Relaxed structures: R3m GeTe(11-20) on R-3c AlF3(11-20)

4 cells of GeTe(11-20) on 3 of AlF3(11-20), with [1-10-1] along [1-102]; the film is strained by +1.6% and −1.6% in the plane and −0.5% along its normal. The learned potential PET-MAD placed the film on the substrate, for up to three pairs of terminations. DFT then relaxed up to 6 Å on each side of the interface, with the rest of the substrate held and the rest of the film rigid, and the same atoms of each slab alone.

The strained slab of R3m GeTe(11-20) alone (44 Ge and 44 Te atoms), relaxed in r2SCAN+rVV10:
88
Lattice="5.3924 6.9142 0 -9.5984 6.9142 0 0 0 34.56" pbc="T T F"
Te 0.209 3.621 6.883
Te -4.59 7.079 6.883
Te 2.905 7.078 6.883
Te -1.894 10.536 6.883
Ge -1.906 5.201 7.145
Ge -6.705 8.658 7.145
Ge 0.79 8.658 7.145
Ge -4.009 12.115 7.145
Ge -0.915 1.939 8.767
Ge -5.714 5.396 8.767
Ge 1.781 5.396 8.767
Ge -3.018 8.853 8.767
Te -3.512 3.598 8.937
Te -8.311 7.055 8.937
Te -0.816 7.055 8.937
Te -5.615 10.512 8.937
Te 0.255 3.604 11.02
Te -4.544 7.061 11.02
Te 2.951 7.061 11.02
Te -1.848 10.518 11.02
Ge -1.779 5.412 11.152
Ge -6.579 8.869 11.152
Ge 0.917 8.869 11.152
Ge -3.883 12.326 11.152
Ge -0.749 2.071 13.123
Te -3.453 3.642 13.126
Ge -5.548 5.529 13.123
Ge 1.947 5.529 13.123
Te -8.252 7.099 13.126
Te -0.757 7.099 13.126
Ge -2.852 8.986 13.123
Te -5.556 10.556 13.126
Te 0.294 3.642 15.203
Ge -1.8 5.529 15.201
Te -4.505 7.099 15.203
Te 2.991 7.099 15.203
Ge -6.599 8.986 15.201
Ge 0.896 8.986 15.201
Te -1.809 10.556 15.203
Ge -3.903 12.443 15.201
Ge -0.749 2.071 17.279
Te -3.453 3.642 17.281
Ge -5.548 5.529 17.279
Ge 1.947 5.529 17.279
Te -8.252 7.099 17.281
Te -0.757 7.099 17.281
Ge -2.852 8.986 17.279
Te -5.556 10.556 17.281
Te 0.294 3.642 19.359
Ge -1.8 5.529 19.357
Te -4.505 7.099 19.359
Te 2.991 7.099 19.359
Ge -6.599 8.986 19.357
Ge 0.896 8.986 19.357
Te -1.809 10.556 19.359
Ge -3.903 12.443 19.357
Ge -0.749 2.071 21.434
Te -3.453 3.642 21.437
Ge -5.548 5.529 21.434
Ge 1.947 5.529 21.434
Te -8.252 7.099 21.437
Te -0.757 7.099 21.437
Ge -2.852 8.986 21.434
Te -5.556 10.556 21.437
Ge -1.782 5.412 23.408
Ge -6.581 8.869 23.408
Ge 0.914 8.869 23.408
Ge -3.885 12.326 23.408
Te 0.271 3.621 23.505
Te -4.528 7.078 23.505
Te 2.967 7.078 23.505
Te -1.832 10.536 23.505
Te -3.503 3.611 25.617
Te -8.302 7.068 25.617
Te -0.807 7.068 25.617
Te -5.606 10.525 25.617
Ge -0.913 1.936 25.835
Ge -5.712 5.394 25.835
Ge 1.784 5.393 25.835
Ge -3.016 8.851 25.835
Ge -1.913 5.234 27.406
Ge -6.712 8.691 27.406
Ge 0.783 8.691 27.406
Ge -4.016 12.148 27.406
Te 0.23 3.628 27.705
Te -4.569 7.085 27.705
Te 2.926 7.085 27.705
Te -1.873 10.543 27.705
